Relaxed structures: bilayer WSSe

The layers stand free in vacuum.

One layer alone (1 S, 1 Se and 1 W atoms), relaxed in r2SCAN+rVV10:
3
Lattice="3.2329 0 0 -1.6165 2.7998 0 0 0 25.92" pbc="T T F"
S 0 1.867 14.558
W 1.616 0.933 16.088
Se 0 1.867 17.785
